Relaxed surfaces of Ga2AlO4 (C2/m)

Miller indices refer to the conventional cell with roughly a = 12.1 Å, b = 3.0 Å, c = 11.3 Å, beta = 122.5°. A slab's termination, or an adsorbate's site, needn't be the most stable one. Unless it was free, the lattice is the bulk crystal's, which may come from another functional.

A (20-1) slab (4 Al, 8 Ga and 16 O atoms), relaxed in r2SCAN with the first 14 atoms held:
28
Lattice="2.9887 0 0 -1.4944 9.5546 0 0 0 26.6947" pbc="T T F"
O 0 7.479 10.794
Ga 0 3.734 10.881
Al 1.494 8.547 11.138
O 1.494 0.335 11.366
O 1.494 3.334 11.985
Ga 1.494 1.633 12.718
O 1.494 8.147 12.964
O 0 1.407 13.731
Ga 0 7.922 13.977
O 0 6.221 14.71
O 0 9.219 15.328
Al 0 1.008 15.556
Ga 1.494 5.821 15.814
O 1.494 2.076 15.901
O 0 8.417 6.984
Ga 1.494 8.035 7.818
O 1.494 6.333 8.696
O 1.494 9.362 9.332
Al 1.494 1.003 9.653
O 0 2.162 9.787
Ga 0 5.922 9.751
Ga 1.494 3.632 16.944
O 1.494 7.392 16.907
Al 0 8.551 17.041
O 0 0.193 17.363
O 0 3.221 17.999
Ga 0 1.52 18.877
O 1.494 1.138 19.71

A (10-1) slab (6 Al, 12 Ga and 24 O atoms), relaxed in r2SCAN:
42
Lattice="2.9887 0 0 0 11.344 0 0 0 28.8526" pbc="T T F"
O 1.494 5.601 7.886
O 0 3.162 8.413
Al 0 4.934 8.38
O 1.494 0.633 9.008
O 0 7.926 9.042
Ga 1.494 2.452 9.263
Ga 1.494 6.916 9.591
Ga 0 11.24 9.938
O 0 5.556 10.1
Ga 0 8.991 10.648
O 1.494 3.413 10.881
O 0 1.263 11.201
O 1.494 8.076 11.267
Al 0 4.533 11.656
Al 1.494 1.972 12.114
O 1.494 5.283 12.507
O 0 2.971 12.943
O 1.494 0.612 13.365
O 0 9.413 13.919
Ga 0 11.232 14.112
Ga 1.494 6.145 14.174
Ga 0 3.407 14.741
Ga 1.494 8.494 14.679
O 0 5.226 14.933
O 1.494 2.682 15.488
O 0 0.324 15.91
O 1.494 9.356 16.346
Al 1.494 1.323 16.739
Al 0 10.106 17.197
O 1.494 6.563 17.586
O 0 2.031 17.651
O 1.494 11.226 17.972
Ga 0 5.648 18.204
O 0 9.083 18.753
Ga 0 3.399 18.914
Ga 1.494 7.723 19.262
Ga 1.494 0.843 19.589
O 1.494 2.661 19.844
O 0 6.713 19.811
O 0 0.133 20.439
Al 0 9.705 20.473
O 1.494 9.038 20.967

A (40-3) slab (8 Al, 16 Ga and 32 O atoms), relaxed in r2SCAN:
56
Lattice="2.9887 0 0 -1.4944 20.1002 0 0 0 29.7573" pbc="T T F"
O 0 10.585 7.059
Ga 1.494 9.787 7.547
O 1.494 7.896 7.679
Ga 0 7.077 8.52
O 1.494 10.18 9.496
Al 0 11.229 10.138
O 1.494 19.311 10.074
O 0 7.96 10.201
O 1.494 12.334 10.496
Ga 0 18.604 10.67
Al 1.494 8.813 10.847
O 0 16.719 10.897
O 0 10.072 11.602
Ga 1.494 15.95 11.73
Ga 1.494 13.532 11.946
O 1.494 7.868 12.483
O 0 19.156 12.58
O 0 12.767 12.867
Al 0 0.108 13.23
Ga 0 10.957 13.247
O 1.494 16.947 13.332
Ga 0 7.4 13.393
O 1.494 1.229 13.554
O 0 5.585 13.831
Al 0 17.807 13.975
O 1.494 10.459 14.156
Ga 1.494 4.842 14.746
O 1.494 19.088 14.701
Ga 1.494 2.417 15.011
O 0 8.272 15.056
O 0 16.901 15.601
Al 1.494 9.553 15.782
O 0 1.674 15.926
O 1.494 6.031 16.203
O 0 10.412 16.426
Ga 1.494 19.96 16.364
Al 0 7.151 16.527
Ga 1.494 16.402 16.51
O 1.494 14.592 16.89
O 1.494 8.203 17.178
O 0 19.491 17.274
Ga 0 13.827 17.811
Ga 0 11.409 18.027
O 1.494 17.288 18.156
O 1.494 10.64 18.86
Al 0 18.546 18.91
Ga 1.494 8.755 19.088
O 0 15.026 19.261
Al 1.494 16.131 19.619
O 1.494 19.399 19.556
O 0 8.048 19.683
O 0 17.18 20.262
Ga 0 0.183 21.237
O 0 19.463 22.079
Ga 0 17.573 22.21
O 1.494 16.775 22.698
